Relaxed structures: Pmc21 AlGaN2(100) [wurtzite (11-20)] on Pnma BeAl2O4(101)

2 cells of AlGaN2(100) on 1 of BeAl2O4(101), with [010] along [010]; the film is strained by +1.9% and +0.5% in the plane and −0.5% along its normal. The learned potential PET-MAD placed the film on the substrate, for up to three pairs of terminations. DFT then relaxed up to 6 Å on each side of the interface, with the rest of the substrate held and the rest of the film rigid, and the same atoms of each slab alone.

The interface (64 Al, 20 Be, 24 Ga, 48 N and 80 O atoms), relaxed in r2SCAN+rVV10:
236
Lattice="5.4603 0 0 0 10.3644 0 0 0 51.84" pbc="T T F"
Be 4.094 2.977 6.713
O 2.878 3.815 7.042
O 5.31 3.815 7.043
Be 1.362 6.545 7.446
O 1.364 8.084 7.403
O 4.094 8.642 7.464
O 4.095 1.707 7.714
Al 4.094 5.035 7.794
Al 4.095 10.342 7.988
O 1.365 1.666 8.25
O 0.03 6.17 8.218
O 2.697 6.17 8.216
Al 0.069 2.843 8.629
Al 2.662 2.843 8.628
Al 2.735 8.07 8.597
Al 5.454 8.07 8.596
O 2.802 9.923 9.173
O 5.388 9.922 9.175
O 4.095 3.918 9.256
O 1.365 3.943 9.476
Al 1.365 0.601 9.791
Al 1.365 5.741 9.866
O 1.364 7.635 9.893
O 4.095 7.92 9.976
Be 4.095 9.532 10.17
O 0.074 1.96 10.393
O 2.655 1.96 10.393
Be 4.096 4.647 10.633
Be 1.365 2.897 10.796
O 2.825 5.623 11.019
O 5.365 5.624 11.02
Be 1.365 8.312 11.325
O 1.365 9.991 11.412
O 4.095 10.26 11.519
Al 4.095 1.847 11.589
Al 4.095 7.041 11.626
O 4.095 3.668 11.946
O 1.365 3.556 12.22
O 0.083 8.037 12.338
O 2.647 8.037 12.338
Al 0 4.723 12.71
Al 2.73 4.723 12.71
Al 0 9.906 12.71
Al 2.73 9.906 12.71
O 2.813 1.41 13.082
O 5.377 1.41 13.082
O 4.095 5.891 13.2
O 1.365 5.779 13.474
Al 1.365 2.401 13.779
Al 1.365 7.603 13.819
O 1.365 9.54 13.922
O 4.095 9.822 14.01
Be 4.095 1.145 14.073
O 0.083 3.82 14.387
O 2.647 3.82 14.387
Be 4.095 6.576 14.6
Be 1.365 4.752 14.815
O 2.813 7.507 15.027
O 5.377 7.507 15.027
Be 1.365 10.182 15.342
O 1.365 1.505 15.404
O 4.095 1.788 15.492
Al 4.095 3.724 15.596
Al 4.095 8.926 15.636
O 4.095 5.548 15.94
O 1.365 5.436 16.214
O 0.083 9.918 16.332
O 2.647 9.918 16.332
Al 0 1.421 16.704
Al 2.73 1.421 16.704
Al 0 6.604 16.704
Al 2.73 6.604 16.704
O 2.813 3.29 17.076
O 5.377 3.29 17.076
O 4.095 7.771 17.194
O 1.365 7.659 17.468
Al 1.365 4.282 17.773
Al 1.365 9.483 17.813
O 1.365 1.055 17.916
O 4.095 1.338 18.004
Be 4.095 3.026 18.067
O 0.083 5.7 18.381
O 2.647 5.7 18.381
Be 4.095 8.456 18.594
Be 1.365 6.632 18.809
O 2.813 9.388 19.021
O 5.377 9.388 19.021
Be 1.365 1.698 19.336
O 1.365 3.385 19.398
O 4.095 3.668 19.486
Al 4.095 0.442 19.63
Al 4.095 5.605 19.59
O 4.095 7.429 19.934
O 1.365 7.317 20.208
O 0.083 1.433 20.326
O 2.647 1.433 20.326
Al 0 3.302 20.698
Al 2.73 3.302 20.698
Al 0 8.484 20.698
Al 2.73 8.484 20.698
O 2.813 5.17 21.071
O 5.377 5.17 21.071
O 4.095 9.651 21.188
O 1.365 9.539 21.462
Al 1.364 1 21.799
Al 1.366 6.164 21.785
O 1.368 2.953 21.893
O 4.096 3.219 21.994
Be 4.1 4.895 22.102
O 0.081 7.57 22.394
O 2.634 7.581 22.404
Be 4.125 10.309 22.601
Be 1.342 8.546 22.763
O 2.81 0.881 22.981
O 5.396 0.894 23.005
Be 1.377 3.698 23.24
O 1.38 5.302 23.437
Al 4.104 2.255 23.609
O 4.118 5.547 23.576
Al 4.086 7.459 23.603
O 4.112 9.272 23.914
O 1.312 9.276 24.14
O 0.065 3.293 24.222
O 2.679 3.293 24.238
Al 2.772 0.029 24.667
Al 5.416 0.048 24.788
Al 0.036 5.175 24.826
Al 2.763 5.14 24.863
O 4.083 1.163 25.135
O 2.814 6.981 25.195
O 5.442 7.053 25.231
Al 1.35 2.846 25.393
Al 1.418 8.116 25.523
O 1.401 1.103 25.575
O 1.37 4.545 25.896
O 4.183 5.108 26.165
O 2.668 9.304 26.151
Be 4.17 6.844 26.315
O 0.129 9.521 26.493
Be 1.56 10.242 26.859
Al 4.059 9.495 27.737
Al 4.012 4.434 27.948
N 4.047 7.593 27.854
N 4.136 2.614 27.987
N 2.393 0.09 28.227
N 2.372 5.157 28.252
Al 2.593 1.852 28.428
Al 2.466 6.882 28.419
N 4.952 10.193 29.446
Ga 5.049 1.832 29.495
N 4.98 5.058 29.525
Ga 5.024 7.008 29.502
Ga 1.345 4.447 29.614
N 1.378 7.702 29.625
Ga 1.348 9.671 29.62
N 1.398 2.488 29.659
N 4.06 2.513 31.114
Al 4.076 4.442 31.099
N 4.044 7.706 31.079
Al 4.083 9.631 31.069
Al 2.287 1.852 31.221
N 2.307 5.128 31.202
Al 2.273 7.028 31.204
N 2.312 10.31 31.185
Ga 4.985 1.839 32.691
N 1.376 2.466 32.733
Ga 1.353 4.444 32.724
N 4.956 5.046 32.688
Ga 4.978 7.025 32.68
N 1.374 7.651 32.722
Ga 1.357 9.624 32.72
N 4.957 10.219 32.674
Al 2.27 1.856 34.266
N 4.046 2.521 34.266
Al 4.079 4.437 34.267
N 2.312 5.126 34.267
Al 2.27 7.038 34.266
N 4.046 7.704 34.266
Al 4.079 9.619 34.267
N 2.312 10.309 34.267
Ga 4.988 1.845 35.829
N 1.384 2.467 35.829
Ga 1.359 4.447 35.83
N 4.959 5.043 35.83
Ga 4.988 7.027 35.829
N 1.384 7.649 35.829
Ga 1.359 9.63 35.83
N 4.959 10.225 35.83
Al 2.27 1.856 37.392
N 4.046 2.521 37.392
Al 4.079 4.437 37.393
N 2.312 5.126 37.393
Al 2.27 7.038 37.392
N 4.046 7.704 37.392
Al 4.079 9.619 37.393
N 2.312 10.309 37.393
Ga 4.988 1.845 38.956
N 1.384 2.467 38.956
Ga 1.359 4.447 38.956
N 4.959 5.043 38.956
Ga 4.988 7.027 38.956
N 1.384 7.649 38.956
Ga 1.359 9.63 38.956
N 4.959 10.225 38.956
Al 2.27 1.851 40.513
N 4.038 2.527 40.514
Al 4.075 4.438 40.515
N 2.307 5.122 40.517
Al 2.27 7.033 40.513
N 4.038 7.709 40.514
Al 4.075 9.62 40.515
N 2.307 10.304 40.517
Ga 4.992 1.848 42.055
N 1.395 2.456 42.079
Ga 1.35 4.439 42.055
N 4.948 5.046 42.079
Ga 4.992 7.03 42.055
N 1.395 7.638 42.079
Ga 1.35 9.621 42.055
N 4.948 10.228 42.079
Al 2.291 1.854 43.675
N 4.042 2.539 43.653
Al 4.053 4.447 43.675
N 2.301 5.128 43.652
Al 2.291 7.036 43.675
N 4.042 7.721 43.653
Al 4.053 9.629 43.675
N 2.301 10.31 43.652
Ga 5.169 1.728 44.981
Ga 1.174 4.319 44.981
Ga 5.169 6.911 44.981
Ga 1.174 9.501 44.981
N 1.378 2.505 45.155
N 4.965 5.096 45.156
N 1.378 7.688 45.155
N 4.965 10.278 45.156

The strained slab of Pmc21 AlGaN2(100) [wurtzite (11-20)] alone (24 Al, 24 Ga and 48 N atoms), relaxed in r2SCAN+rVV10:
96
Lattice="5.4603 0 0 0 10.3644 0 0 0 30.24" pbc="T T F"
N 4.049 2.558 6.552
N 2.323 5.149 6.553
N 4.049 7.74 6.552
N 2.323 10.331 6.553
Al 2.466 1.735 6.759
Al 3.905 4.326 6.759
Al 2.466 6.917 6.759
Al 3.905 9.508 6.759
Ga 5.014 1.848 8.049
Ga 1.357 4.439 8.05
Ga 5.014 7.03 8.049
Ga 1.357 9.621 8.05
N 1.395 2.459 8.1
N 4.977 5.05 8.101
N 1.395 7.641 8.1
N 4.977 10.232 8.101
Al 2.286 1.841 9.684
N 4.06 2.516 9.663
Al 4.087 4.431 9.684
N 2.313 5.108 9.663
Al 2.285 7.023 9.684
N 4.059 7.698 9.662
Al 4.087 9.613 9.684
N 2.313 10.29 9.663
Ga 4.999 1.836 11.223
N 1.395 2.452 11.23
Ga 1.374 4.432 11.225
N 4.977 5.04 11.232
Ga 4.998 7.019 11.222
N 1.394 7.635 11.23
Ga 1.374 9.614 11.225
N 4.977 10.222 11.232
Al 2.279 1.846 12.789
N 4.055 2.512 12.789
Al 4.088 4.427 12.789
N 2.321 5.117 12.79
Al 2.279 7.028 12.789
N 4.055 7.694 12.789
Al 4.088 9.609 12.789
N 2.321 10.299 12.79
Ga 4.997 1.835 14.352
N 1.393 2.458 14.352
Ga 1.368 4.438 14.353
N 4.968 5.034 14.353
Ga 4.997 7.017 14.352
N 1.393 7.64 14.352
Ga 1.368 9.62 14.353
N 4.968 10.216 14.353
Al 2.279 1.846 15.915
N 4.055 2.512 15.915
Al 4.088 4.427 15.916
N 2.321 5.117 15.916
Al 2.279 7.028 15.915
N 4.055 7.694 15.915
Al 4.088 9.609 15.916
N 2.321 10.299 15.916
Ga 4.997 1.835 17.479
N 1.393 2.458 17.478
Ga 1.368 4.438 17.479
N 4.968 5.034 17.479
Ga 4.997 7.017 17.479
N 1.393 7.64 17.478
Ga 1.368 9.62 17.479
N 4.968 10.216 17.479
Al 2.279 1.841 19.036
N 4.047 2.517 19.037
Al 4.084 4.428 19.038
N 2.316 5.112 19.04
Al 2.279 7.023 19.036
N 4.047 7.699 19.037
Al 4.084 9.611 19.038
N 2.316 10.294 19.04
Ga 5.001 1.839 20.578
N 1.404 2.446 20.602
Ga 1.359 4.43 20.578
N 4.957 5.037 20.602
Ga 5.001 7.021 20.578
N 1.404 7.628 20.602
Ga 1.359 9.612 20.578
N 4.957 10.219 20.602
Al 2.3 1.844 22.197
N 4.051 2.529 22.175
Al 4.062 4.437 22.198
N 2.31 5.119 22.175
Al 2.3 7.027 22.197
N 4.051 7.711 22.175
Al 4.062 9.619 22.198
N 2.31 10.301 22.175
Ga 5.178 1.719 23.504
Ga 1.183 4.309 23.504
Ga 5.178 6.901 23.504
Ga 1.183 9.491 23.504
N 1.387 2.496 23.678
N 4.974 5.087 23.679
N 1.387 7.678 23.678
N 4.974 10.269 23.679

The interface (64 Al, 20 Be, 24 Ga, 48 N and 80 O atoms), relaxed in r2SCAN+rVV10:
236
Lattice="5.4603 0 0 0 10.3644 0 0 0 51.84" pbc="T T F"
Be 4.094 2.977 6.677
O 2.878 3.815 7.005
O 5.31 3.815 7.007
Be 1.362 6.545 7.41
O 1.364 8.084 7.366
O 4.094 8.642 7.427
O 4.095 1.707 7.677
Al 4.094 5.035 7.758
Al 4.095 10.342 7.951
O 1.365 1.666 8.213
O 0.03 6.17 8.181
O 2.697 6.17 8.179
Al 0.069 2.843 8.592
Al 2.662 2.843 8.592
Al 2.735 8.07 8.56
Al 5.454 8.07 8.56
O 2.802 9.923 9.136
O 5.388 9.922 9.138
O 4.095 3.918 9.219
O 1.365 3.943 9.439
Al 1.365 0.601 9.754
Al 1.365 5.741 9.829
O 1.364 7.635 9.856
O 4.095 7.92 9.939
Be 4.095 9.532 10.134
O 0.074 1.96 10.356
O 2.655 1.96 10.356
Be 4.096 4.647 10.596
Be 1.365 2.897 10.76
O 2.825 5.623 10.983
O 5.365 5.624 10.983
Be 1.365 8.312 11.288
O 1.365 9.991 11.375
O 4.095 10.26 11.483
Al 4.095 1.847 11.553
Al 4.095 7.041 11.589
O 4.095 3.668 11.909
O 1.365 3.556 12.183
O 0.083 8.037 12.301
O 2.647 8.037 12.301
Al 0 4.723 12.673
Al 2.73 4.723 12.673
Al 0 9.906 12.673
Al 2.73 9.906 12.673
O 2.813 1.41 13.046
O 5.377 1.41 13.046
O 4.095 5.891 13.163
O 1.365 5.779 13.438
Al 1.365 2.401 13.742
Al 1.365 7.603 13.782
O 1.365 9.54 13.885
Be 4.095 1.145 14.036
O 4.095 9.822 13.974
O 0.083 3.82 14.351
O 2.647 3.82 14.351
Be 4.095 6.576 14.563
Be 1.365 4.752 14.778
O 2.813 7.507 14.99
O 5.377 7.507 14.99
Be 1.365 10.182 15.305
O 1.365 1.505 15.367
O 4.095 1.788 15.456
Al 4.095 3.724 15.559
Al 4.095 8.926 15.599
O 4.095 5.548 15.903
O 1.365 5.436 16.178
O 0.083 9.918 16.295
O 2.647 9.918 16.295
Al 0 1.421 16.668
Al 2.73 1.421 16.668
Al 0 6.604 16.668
Al 2.73 6.604 16.668
O 2.813 3.29 17.04
O 5.377 3.29 17.04
O 4.095 7.771 17.157
O 1.365 7.659 17.432
Al 1.365 4.282 17.736
Al 1.365 9.483 17.776
O 1.365 1.055 17.879
O 4.095 1.338 17.968
Be 4.095 3.026 18.03
O 0.083 5.7 18.345
O 2.647 5.7 18.345
Be 4.095 8.456 18.557
Be 1.365 6.632 18.772
O 2.813 9.388 18.984
O 5.377 9.388 18.984
Be 1.365 1.698 19.299
O 1.365 3.385 19.361
O 4.095 3.668 19.45
Al 4.095 0.442 19.593
Al 4.095 5.605 19.553
O 4.095 7.429 19.898
O 1.365 7.317 20.172
O 0.083 1.433 20.29
O 2.647 1.433 20.29
Al 0 3.302 20.662
Al 2.73 3.302 20.662
Al 0 8.484 20.662
Al 2.73 8.484 20.662
O 2.813 5.17 21.034
O 5.377 5.17 21.034
O 4.095 9.651 21.152
O 1.365 9.539 21.426
Al 1.365 6.166 21.748
Al 1.367 0.999 21.765
O 1.363 2.953 21.856
O 4.096 3.219 21.957
Be 4.092 4.896 22.062
O 0.096 7.581 22.367
O 2.649 7.571 22.356
Be 4.068 10.309 22.566
Be 1.387 8.546 22.726
O 5.382 0.884 22.949
O 2.797 0.896 22.97
Be 1.356 3.694 23.203
O 1.354 5.299 23.399
O 4.078 5.549 23.531
Al 4.088 2.254 23.574
Al 4.103 7.461 23.568
O 4.08 9.274 23.877
O 1.42 9.279 24.096
O 0.055 3.293 24.203
O 2.666 3.294 24.188
Al 5.419 0.027 24.638
Al 2.776 0.044 24.753
Al 5.436 5.145 24.817
Al 2.7 5.174 24.782
O 4.107 1.164 25.102
O 5.39 6.983 25.168
O 2.76 7.051 25.185
Al 1.381 2.847 25.361
Al 1.33 8.122 25.491
O 1.332 1.107 25.56
O 1.365 4.55 25.863
O 4.024 5.113 26.101
O 0.077 9.306 26.109
Be 4.024 6.827 26.273
O 2.574 9.48 26.429
Be 1.176 10.214 26.826
Ga 4.126 9.478 27.792
N 4.101 7.525 27.866
N 4.001 2.526 28.015
Ga 4.159 4.394 27.965
N 0.412 0.02 28.252
N 0.411 5.07 28.295
Ga 0.191 1.847 28.392
Ga 0.338 6.853 28.359
Al 3.161 1.816 29.517
N 3.15 5.111 29.534
Al 3.198 6.995 29.489
N 3.184 10.255 29.463
N 1.432 2.532 29.64
Al 1.416 4.426 29.633
N 1.461 7.744 29.578
Al 1.412 9.646 29.613
N 4.085 2.418 31.12
Ga 4.132 4.417 31.093
N 4.105 7.612 31.076
Ga 4.128 9.604 31.068
Ga 0.481 1.815 31.212
N 0.529 5.029 31.212
Ga 0.502 6.993 31.181
N 0.528 10.209 31.188
Al 3.226 1.814 32.692
N 1.463 2.506 32.721
Al 1.431 4.417 32.724
N 3.199 5.091 32.688
Al 3.236 7.002 32.673
N 1.466 7.688 32.704
Al 1.426 9.596 32.714
N 3.197 10.264 32.676
Ga 0.511 1.824 34.262
N 4.111 2.42 34.262
Ga 4.139 4.404 34.261
N 0.535 5.026 34.261
Ga 0.511 7.006 34.262
N 4.111 7.602 34.262
Ga 4.139 9.586 34.261
N 0.535 10.209 34.261
Al 3.23 1.813 35.825
N 1.464 2.503 35.825
Al 1.422 4.415 35.824
N 3.198 5.08 35.824
Al 3.23 6.996 35.825
N 1.464 7.685 35.825
Al 1.422 9.597 35.824
N 3.198 10.263 35.824
Ga 0.511 1.824 37.388
N 4.111 2.42 37.388
Ga 4.139 4.404 37.387
N 0.535 5.026 37.387
Ga 0.511 7.006 37.388
N 4.111 7.602 37.388
Ga 4.139 9.586 37.387
N 0.535 10.209 37.387
Al 3.23 1.813 38.951
N 1.464 2.503 38.951
Al 1.422 4.415 38.951
N 3.198 5.08 38.95
Al 3.23 6.996 38.951
N 1.464 7.685 38.951
Al 1.422 9.597 38.951
N 3.198 10.263 38.95
Ga 0.512 1.821 40.511
N 4.116 2.427 40.508
Ga 4.143 4.407 40.512
N 0.538 5.022 40.51
Ga 0.512 7.003 40.511
N 4.116 7.609 40.508
Ga 4.143 9.59 40.512
N 0.538 10.205 40.51
Al 3.229 1.815 42.051
N 1.453 2.492 42.075
Al 1.429 4.407 42.05
N 3.203 5.082 42.075
Al 3.229 6.998 42.051
N 1.453 7.674 42.075
Al 1.429 9.589 42.05
N 3.203 10.265 42.075
N 4.123 2.436 43.638
N 0.534 5.027 43.638
N 4.123 7.618 43.638
N 0.534 10.209 43.638
Ga 0.499 1.823 43.687
Ga 4.156 4.415 43.689
Ga 0.499 7.006 43.687
Ga 4.156 9.597 43.689
Al 3.047 1.713 44.968
Al 1.608 4.304 44.97
Al 3.047 6.895 44.968
Al 1.608 9.486 44.97
N 1.468 2.538 45.176
N 3.188 5.129 45.178
N 1.468 7.72 45.176
N 3.188 10.312 45.178

The strained slab of Pmc21 AlGaN2(100) [wurtzite (11-20)] alone (24 Al, 24 Ga and 48 N atoms), relaxed in r2SCAN+rVV10:
96
Lattice="5.4603 0 0 0 10.3644 0 0 0 30.24" pbc="T T F"
N 4.127 2.478 6.559
N 0.52 5.069 6.559
N 4.127 7.661 6.559
N 0.52 10.252 6.559
Ga 0.338 1.705 6.723
Ga 4.309 4.296 6.723
Ga 0.338 6.887 6.723
Ga 4.309 9.479 6.723
Al 3.212 1.831 8.036
Al 1.436 4.422 8.036
Al 3.212 7.013 8.036
Al 1.435 9.604 8.036
N 1.46 2.515 8.063
N 3.188 5.106 8.063
N 1.459 7.698 8.063
N 3.188 10.289 8.063
N 4.103 2.428 9.642
N 0.545 5.02 9.642
N 4.103 7.611 9.642
N 0.545 10.203 9.642
Ga 0.504 1.819 9.653
Ga 4.143 4.41 9.652
Ga 0.504 7.002 9.653
Ga 4.143 9.592 9.652
Al 3.226 1.822 11.198
N 1.458 2.505 11.201
Al 1.421 4.417 11.199
N 3.191 5.093 11.202
Al 3.226 7.004 11.198
N 1.458 7.688 11.201
Al 1.421 9.599 11.199
N 3.191 10.275 11.202
Ga 0.511 1.828 12.762
N 4.111 2.424 12.762
Ga 4.139 4.407 12.761
N 0.535 5.03 12.761
Ga 0.511 7.01 12.762
N 4.111 7.606 12.762
Ga 4.139 9.59 12.761
N 0.535 10.212 12.761
Al 3.23 1.817 14.325
N 1.464 2.507 14.325
Al 1.422 4.418 14.324
N 3.198 5.084 14.324
Al 3.23 6.999 14.325
N 1.464 7.689 14.325
Al 1.422 9.601 14.324
N 3.198 10.266 14.324
Ga 0.511 1.828 15.888
N 4.111 2.424 15.888
Ga 4.139 4.407 15.888
N 0.535 5.03 15.888
Ga 0.511 7.01 15.888
N 4.111 7.606 15.888
Ga 4.139 9.59 15.888
N 0.535 10.212 15.888
Al 3.23 1.817 17.451
N 1.464 2.507 17.452
Al 1.422 4.418 17.451
N 3.198 5.084 17.451
Al 3.23 6.999 17.451
N 1.464 7.689 17.452
Al 1.422 9.601 17.451
N 3.198 10.266 17.451
Ga 0.512 1.824 19.011
N 4.116 2.431 19.008
Ga 4.143 4.411 19.012
N 0.538 5.026 19.01
Ga 0.512 7.006 19.011
N 4.116 7.613 19.008
Ga 4.143 9.593 19.012
N 0.538 10.208 19.01
Al 3.229 1.819 20.551
N 1.453 2.495 20.575
Al 1.429 4.41 20.551
N 3.203 5.086 20.576
Al 3.229 7.001 20.551
N 1.453 7.678 20.575
Al 1.429 9.593 20.551
N 3.203 10.268 20.576
N 4.123 2.44 22.138
N 0.534 5.03 22.139
N 4.123 7.622 22.138
N 0.534 10.213 22.139
Ga 0.499 1.827 22.187
Ga 4.156 4.419 22.19
Ga 0.499 7.009 22.187
Ga 4.156 9.601 22.19
Al 3.048 1.716 23.468
Al 1.608 4.308 23.47
Al 3.048 6.899 23.468
Al 1.608 9.49 23.47
N 1.468 2.541 23.676
N 3.188 5.133 23.678
N 1.468 7.723 23.676
N 3.188 10.315 23.678
